Relaxed surfaces of Si2CuZr (P4/nmm)

Miller indices refer to the conventional cell with roughly a = 3.7 Å, c = 9.0 Å. A slab's termination, or an adsorbate's site, needn't be the most stable one. Unless it was free, the lattice is the bulk crystal's, which may come from another functional.

A (111) slab (20 Cu, 40 Si and 20 Zr atoms), relaxed in r2SCAN:
80
Lattice="9.8287 0 0 -2.7648 10.0525 0 0 0 27.5297" pbc="T T F"
Si 5.202 1.431 7.631
Si 3.82 6.457 7.631
Si 7.37 2.026 8.24
Si 5.987 7.053 8.24
Zr 5.428 4.196 8.337
Zr 4.045 9.222 8.337
Cu 3.24 2.248 8.687
Cu 2.552 4.752 8.687
Cu 1.858 7.274 8.687
Cu 1.17 9.778 8.687
Si 1.838 0.505 9.407
Zr 0.199 2.758 9.396
Si 0.455 5.532 9.407
Zr -1.183 7.784 9.396
Si 8.136 0.802 10.183
Si 7.402 3.471 10.183
Si 6.753 5.828 10.183
Si 6.019 8.497 10.183
Si 3.899 3.776 10.385
Si 2.517 8.802 10.385
Zr 5.459 1.501 10.637
Zr 4.077 6.528 10.637
Cu 2.512 2.02 11.212
Cu 1.81 4.575 11.212
Cu 1.129 7.047 11.212
Cu 0.427 9.601 11.212
Zr 0.323 0.089 11.854
Zr -1.059 5.115 11.854
Si 0.424 2.82 12.081
Si -0.958 7.846 12.081
Si 7.401 0.688 12.537
Si 6.712 3.194 12.538
Si 6.019 5.714 12.537
Si 5.33 8.22 12.538
Si 3.885 1.069 12.916
Si 2.503 6.095 12.916
Zr 4.022 3.809 13.172
Zr 2.639 8.836 13.172
Cu 1.803 1.85 13.765
Cu 1.113 4.359 13.765
Cu 0.421 6.876 13.765
Cu -0.269 9.385 13.765
Zr 8.724 2.399 14.358
Zr 7.341 7.426 14.358
Si 0.414 0.114 14.613
Si -0.969 5.14 14.613
Si 6.726 0.495 14.992
Si 6.033 3.015 14.992
Si 5.344 5.521 14.992
Si 4.65 8.041 14.992
Si 2.492 3.389 15.448
Si 1.11 8.415 15.448
Zr 3.976 1.094 15.675
Zr 2.593 6.12 15.675
Cu 1.107 1.634 16.318
Cu 0.405 4.188 16.318
Cu -0.275 6.66 16.318
Cu -0.978 9.215 16.318
Zr 7.286 4.707 16.893
Zr 5.904 9.733 16.893
Si 8.846 2.433 17.145
Si 7.464 7.459 17.145
Si 5.992 0.38 17.347
Si 5.344 2.738 17.347
Si 4.609 5.406 17.347
Si 3.961 7.764 17.347
Si 2.461 0.677 18.123
Zr 2.717 3.451 18.134
Si 1.079 5.703 18.123
Zr 1.335 8.477 18.134
Cu 0.365 1.457 18.843
Cu -0.324 3.961 18.843
Cu -1.018 6.483 18.843
Cu -1.706 8.987 18.843
Zr 7.318 2.013 19.193
Zr 5.935 7.039 19.193
Si 5.376 4.182 19.29
Si 3.993 9.209 19.29
Si 7.543 4.778 19.899
Si 6.161 9.804 19.899

A (113) slab (24 Cu, 48 Si and 24 Zr atoms), relaxed in r2SCAN:
96
Lattice="10.4258 0 0 2.6065 12.0066 0 0 0 26.8676" pbc="T T F"
Zr 5.213 0.976 8.135
Zr 10.426 0.976 8.135
Si 2.606 1.572 8.403
Si 7.819 1.572 8.403
Si 2.606 5.624 8.441
Si 7.819 5.624 8.441
Cu 1.302 3.544 8.469
Cu 3.912 3.544 8.469
Cu 6.515 3.544 8.469
Cu 9.124 3.544 8.469
Si 2.607 10.319 8.76
Si 7.82 10.319 8.76
Zr 5.213 6.056 9.089
Zr 10.426 6.056 9.089
Si 3.983 8.482 9.478
Si 6.444 8.482 9.478
Si 9.196 8.482 9.478
Si 11.657 8.482 9.478
Zr 5.213 11.084 9.87
Zr 10.426 11.084 9.87
Si 5.213 3.772 10.45
Si 10.426 3.772 10.45
Cu 1.348 1.811 10.508
Cu 3.865 1.811 10.508
Cu 6.561 1.811 10.508
Cu 9.078 1.811 10.508
Si 2.607 11.9 10.583
Si 7.819 11.9 10.583
Zr 2.607 4.46 11.065
Zr 7.82 4.46 11.065
Si 3.927 6.889 11.456
Si 6.498 6.889 11.456
Si 9.14 6.889 11.456
Si 11.711 6.889 11.456
Zr 2.606 9.395 11.799
Zr 7.819 9.395 11.799
Si 5.213 10.048 12.397
Si 10.426 10.048 12.397
Cu 1.328 0.069 12.487
Cu 3.885 0.069 12.487
Cu 6.541 0.069 12.487
Cu 9.098 0.069 12.487
Si 2.607 2.101 12.524
Si 7.82 2.101 12.524
Zr 5.213 2.737 13.03
Zr 10.426 2.737 13.03
Si 1.291 5.217 13.434
Si 3.921 5.217 13.434
Si 6.504 5.217 13.434
Si 9.134 5.217 13.434
Zr 5.213 7.696 13.838
Zr 10.426 7.696 13.838
Si 2.606 8.333 14.343
Si 7.819 8.333 14.343
Cu 3.885 10.364 14.38
Cu 6.541 10.364 14.38
Cu 9.098 10.364 14.38
Cu 11.754 10.364 14.38
Si 5.212 0.385 14.47
Si 10.425 0.385 14.47
Zr 2.606 1.038 15.069
Zr 7.819 1.038 15.069
Si 1.286 3.545 15.412
Si 3.928 3.544 15.412
Si 6.499 3.545 15.412
Si 9.141 3.544 15.412
Zr 2.606 5.974 15.802
Zr 7.819 5.974 15.802
Si 5.213 10.54 16.285
Si 10.426 10.54 16.285
Si 5.213 6.661 16.418
Si 10.426 6.661 16.418
Cu 3.865 8.622 16.36
Cu 6.561 8.622 16.36
Cu 9.078 8.622 16.36
Cu 11.774 8.622 16.36
Zr 2.606 11.356 16.997
Zr 7.819 11.356 16.997
Si 1.23 1.951 17.389
Si 3.982 1.952 17.389
Si 6.443 1.951 17.389
Si 9.195 1.952 17.389
Zr 5.213 4.378 17.778
Zr 10.426 4.378 17.778
Si 2.606 0.114 18.108
Si 7.819 0.114 18.108
Si 2.607 4.81 18.427
Si 7.819 4.81 18.427
Cu 3.911 6.889 18.398
Cu 6.514 6.889 18.399
Cu 9.124 6.889 18.398
Cu 11.727 6.889 18.399
Si 2.606 8.861 18.465
Si 7.819 8.861 18.465
Zr 5.213 9.457 18.733
Zr 10.426 9.457 18.733

A (102) slab (8 Cu, 16 Si and 8 Zr atoms), relaxed in r2SCAN:
32
Lattice="3.6861 0 0 0 11.7203 0 0 0 25.0294" pbc="T T F"
Cu 2.765 2.971 7.555
Si 2.765 8.682 7.705
Zr 2.765 6.027 7.81
Si 2.765 0.692 7.936
Si 0.922 4.172 8.208
Cu 0.922 1.815 8.814
Zr 0.922 10.503 8.849
Si 0.922 7.718 9.02
Cu 2.765 0.653 10.312
Zr 2.765 3.721 10.376
Si 2.765 6.535 10.488
Si 2.765 10.022 10.836
Si 0.922 1.842 11.23
Si 0.922 5.35 11.825
Zr 0.922 8.18 11.823
Cu 0.922 11.206 11.789
Zr 2.765 1.349 13.206
Si 2.765 4.179 13.205
Cu 2.765 10.044 13.24
Si 2.765 7.687 13.799
Si 0.922 11.227 14.194
Si 0.922 2.994 14.541
Zr 0.922 5.808 14.653
Cu 0.922 8.876 14.717
Si 2.765 1.811 16.009
Cu 2.765 7.714 16.216
Zr 2.765 10.746 16.18
Si 2.765 5.357 16.821
Si 0.922 8.837 17.093
Zr 0.922 3.502 17.219
Si 0.922 0.847 17.324
Cu 0.922 6.558 17.475

A (101) slab (8 Cu, 16 Si and 8 Zr atoms), relaxed in r2SCAN:
32
Lattice="3.6861 0 0 0 9.8287 0 0 0 28.0924" pbc="T T F"
Si 2.765 2.109 7.514
Cu 0.922 3.23 8.08
Si 2.765 8.02 8.271
Zr 0.922 0.286 8.827
Zr 2.765 5.427 9.023
Cu 2.765 2.473 9.844
Si 0.922 7.423 9.77
Si 0.922 3.915 10.316
Si 2.765 0.342 10.872
Cu 0.922 1.791 11.472
Si 2.765 6.728 11.527
Zr 0.922 8.71 12.324
Zr 2.765 4.053 12.362
Cu 2.765 1.104 13.162
Si 0.922 6.034 13.203
Si 0.922 2.505 13.742
Si 2.765 8.858 14.35
Cu 0.922 0.43 14.931
Si 2.765 5.329 14.89
Zr 0.922 7.309 15.731
Zr 2.765 2.653 15.769
Si 0.922 4.635 16.565
Cu 2.765 9.572 16.621
Si 0.922 1.192 17.22
Si 2.765 7.448 17.776
Cu 0.922 8.89 18.249
Si 2.765 3.94 18.323
Zr 0.922 5.936 19.07
Zr 2.765 1.248 19.266
Si 0.922 3.343 19.821
Cu 2.765 8.133 20.013
Si 0.922 9.254 20.579

A (203) slab (14 Cu, 28 Si and 14 Zr atoms), relaxed in r2SCAN:
56
Lattice="3.6861 0 0 0 21.3154 0 0 0 26.0293" pbc="T T F"
Si 2.765 1.534 7.644
Si 2.765 18.918 7.782
Zr 2.765 16.276 8.206
Cu 2.765 13.169 8.315
Cu 0.922 2.53 8.36
Zr 0.922 20.872 8.691
Si 0.922 14.46 8.79
Si 2.765 10.929 8.942
Si 2.765 7.117 9.193
Si 0.922 18.111 9.195
Zr 2.765 4.465 9.569
Cu 0.922 12.165 9.677
Cu 2.765 1.458 10.012
Zr 0.922 9.099 10.072
Si 0.922 6.324 10.61
Si 0.922 2.793 10.686
Si 2.765 20.524 10.719
Si 2.765 17.09 10.801
Zr 2.765 14.279 11.01
Cu 2.765 11.201 11.297
Cu 0.922 0.533 11.552
Zr 0.922 18.874 11.944
Si 2.765 8.935 12.109
Si 0.922 12.511 12.066
Si 2.765 5.374 12.241
Si 0.922 16.074 12.26
Zr 2.765 2.617 12.719
Cu 0.922 10.239 12.91
Cu 2.765 20.918 13.119
Zr 0.922 7.224 13.311
Si 0.922 4.467 13.788
Si 2.765 15.083 13.769
Si 0.922 0.907 13.92
Si 2.765 18.646 13.964
Zr 2.765 12.283 14.085
Cu 2.765 9.308 14.477
Cu 0.922 19.956 14.732
Zr 0.922 16.878 15.019
Si 0.922 14.067 15.228
Si 2.765 7.049 15.343
Si 0.922 10.633 15.31
Si 2.765 3.518 15.419
Zr 2.765 0.742 15.957
Cu 0.922 8.384 16.017
Cu 2.765 18.992 16.352
Zr 0.922 5.376 16.461
Si 0.922 2.724 16.836
Si 2.765 13.046 16.834
Si 0.922 20.228 17.088
Si 2.765 16.697 17.24
Zr 2.765 10.285 17.339
Cu 2.765 7.312 17.669
Cu 0.922 17.988 17.715
Zr 0.922 14.881 17.823
Si 0.922 12.239 18.248
Si 0.922 8.308 18.385

A (001) slab (4 Cu, 8 Si and 4 Zr atoms), relaxed in r2SCAN with the first 8 atoms held:
16
Lattice="3.6861 0 0 0 3.6861 0 0 0 31.7124" pbc="T T F"
Si 2.765 0.922 12.056
Si 0.922 2.765 12.056
Zr 2.765 2.765 14.195
Si 0.922 0.922 15.101
Cu 2.765 0.922 16.611
Cu 0.922 2.765 16.611
Si 2.765 2.765 18.121
Zr 0.922 0.922 19.028
Cu 2.765 0.922 7.573
Cu 0.922 2.765 7.573
Si 2.765 2.765 9.025
Zr 0.922 0.922 9.898
Si 2.765 0.922 21.142
Si 0.922 2.765 21.142
Zr 2.765 2.765 23.301
Si 0.922 0.922 23.743

A (302) slab (18 Cu, 36 Si and 18 Zr atoms), relaxed in r2SCAN:
72
Lattice="3.6861 0 0 0 28.3106 0 0 0 27.0564" pbc="T T F"
Si 2.765 2.572 7.604
Cu 0.922 3.732 8.066
Zr 2.765 5.841 8.62
Si 2.765 21.168 8.652
Si 2.765 27.06 8.743
Zr 0.922 0.88 9.078
Cu 0.922 22.329 9.109
Si 0.922 7.794 9.203
Si 2.765 11.297 9.763
Si 2.765 17.352 9.809
Zr 2.765 24.583 9.777
Cu 2.765 3.183 9.877
Si 0.922 4.716 10.202
Cu 0.922 12.505 10.188
Zr 0.922 19.496 10.173
Si 0.922 26.648 10.316
Si 2.765 7.521 10.808
Zr 2.765 14.868 10.843
Cu 2.765 21.763 10.938
Si 2.765 1.182 11.117
Zr 0.922 9.655 11.233
Si 0.922 23.245 11.261
Si 0.922 16.932 11.373
Cu 0.922 2.679 11.579
Cu 2.765 12.031 12.014
Si 2.765 26.137 12.138
Zr 2.765 4.998 12.2
Si 2.765 19.775 12.202
Si 0.922 13.513 12.309
Si 0.922 7.101 12.652
Cu 0.922 21.273 12.664
Zr 0.922 28.191 12.727
Si 2.765 16.42 13.196
Cu 2.765 2.199 13.313
Si 2.765 10.067 13.293
Zr 2.765 23.594 13.269
Cu 0.922 11.555 13.744
Si 0.922 3.688 13.763
Zr 0.922 18.471 13.787
Si 0.922 25.645 13.86
Zr 2.765 13.874 14.329
Si 2.765 6.653 14.405
Cu 2.765 20.792 14.392
Si 2.765 0.242 14.748
Zr 0.922 8.756 14.856
Si 0.922 15.928 14.918
Si 0.922 22.29 14.854
Cu 0.922 1.723 15.043
Cu 2.765 11.075 15.477
Si 2.765 25.133 15.683
Zr 2.765 4.099 15.823
Si 2.765 18.82 15.795
Si 0.922 12.572 15.939
Cu 0.922 20.302 16.118
Si 0.922 6.233 16.248
Zr 0.922 27.197 16.213
Si 2.765 15.417 16.74
Cu 2.765 1.249 16.869
Si 2.765 9.039 16.854
Zr 2.765 22.569 16.884
Cu 0.922 10.571 17.179
Si 0.922 24.713 17.247
Si 0.922 2.457 17.293
Zr 0.922 17.482 17.279
Si 2.765 5.96 17.853
Cu 2.765 19.736 17.948
Zr 2.765 12.874 17.979
Si 0.922 15.005 18.314
Zr 0.922 7.914 18.436
Si 0.922 20.897 18.404
Cu 2.765 10.022 18.99
Si 0.922 11.182 19.453

A (313) slab (20 Cu, 40 Si and 20 Zr atoms), relaxed in r2SCAN:
80
Lattice="9.8287 0 0 -1.3824 11.5742 0 0 0 25.8824" pbc="T T F"
Si 3.159 0.357 7.596
Cu 2.557 6.402 7.64
Zr 5.296 2.236 8.005
Si 3.67 4.475 8.159
Si 6.661 10.22 8.18
Zr 0.331 0.495 8.4
Cu 2.493 2.508 8.538
Si 0.464 6.673 8.512
Cu 1.792 8.551 8.575
Si 5.825 4.776 8.947
Zr 4.03 10.533 8.929
Si 7.442 0.837 9.113
Si 6.759 6.861 9.353
Zr 8.705 8.73 9.419
Si 0.401 2.942 9.511
Cu 1.709 4.897 9.546
Cu 1.11 10.703 9.6
Si 3.927 1.038 9.798
Zr 4.053 6.878 9.986
Si 5.992 8.991 10.211
Si 6.765 2.997 10.262
Zr 8.714 5.164 10.423
Si 2.533 9.094 10.705
Cu 1.81 1.404 10.805
Cu 1.121 7.174 10.766
Si -0.957 11.032 10.808
Zr 4.059 3.461 11.034
Si 5.341 11.227 11.322
Si 6.054 5.47 11.381
Zr 8.745 1.64 11.559
Cu 1.1 3.643 11.775
Si 2.499 5.567 11.797
Si 8.843 7.517 11.835
Cu 0.454 9.438 11.851
Zr 2.648 11.453 12.187
Si 6.021 1.907 12.408
Si 5.314 7.683 12.417
Zr 7.318 9.675 12.647
Si 8.852 3.982 12.925
Cu 0.423 5.919 12.899
Cu 1.111 0.134 12.984
Si 2.511 2.071 12.958
Zr 2.662 7.952 13.235
Si 5.342 4.146 13.474
Si 4.667 9.944 13.466
Zr 7.333 6.174 13.696
Cu -0.302 8.189 14.031
Si 1.138 10.11 14.047
Si 8.864 0.486 14.086
Cu 0.434 2.41 14.107
Zr 2.618 4.412 14.323
Si 5.309 0.582 14.501
Si 4.639 6.4 14.56
Zr 7.304 2.592 14.848
Cu -0.276 4.649 15.078
Si 1.109 6.595 15.074
Cu -0.969 10.453 15.116
Si 7.447 8.533 15.177
Zr 2.649 0.889 15.46
Si 4.598 3.056 15.621
Si 3.989 8.636 15.671
Zr 5.927 10.749 15.896
Si 7.436 5.015 16.084
Cu 9.653 1.155 16.336
Cu 8.87 6.924 16.283
Si 1.133 3.111 16.372
Zr 1.276 8.897 16.464
Si 3.222 10.766 16.53
Si 3.921 5.216 16.769
Si 5.538 1.277 16.936
Zr 5.951 7.094 16.953
Cu 8.869 3.545 17.344
Cu 8.189 9.076 17.308
Si -0.313 10.954 17.37
Zr 1.203 5.558 17.482
Si 7.693 1.578 17.723
Si 3.32 7.407 17.703
Zr 6.067 3.817 17.877
Cu 7.423 11.225 18.242
Si 8.204 5.696 18.287
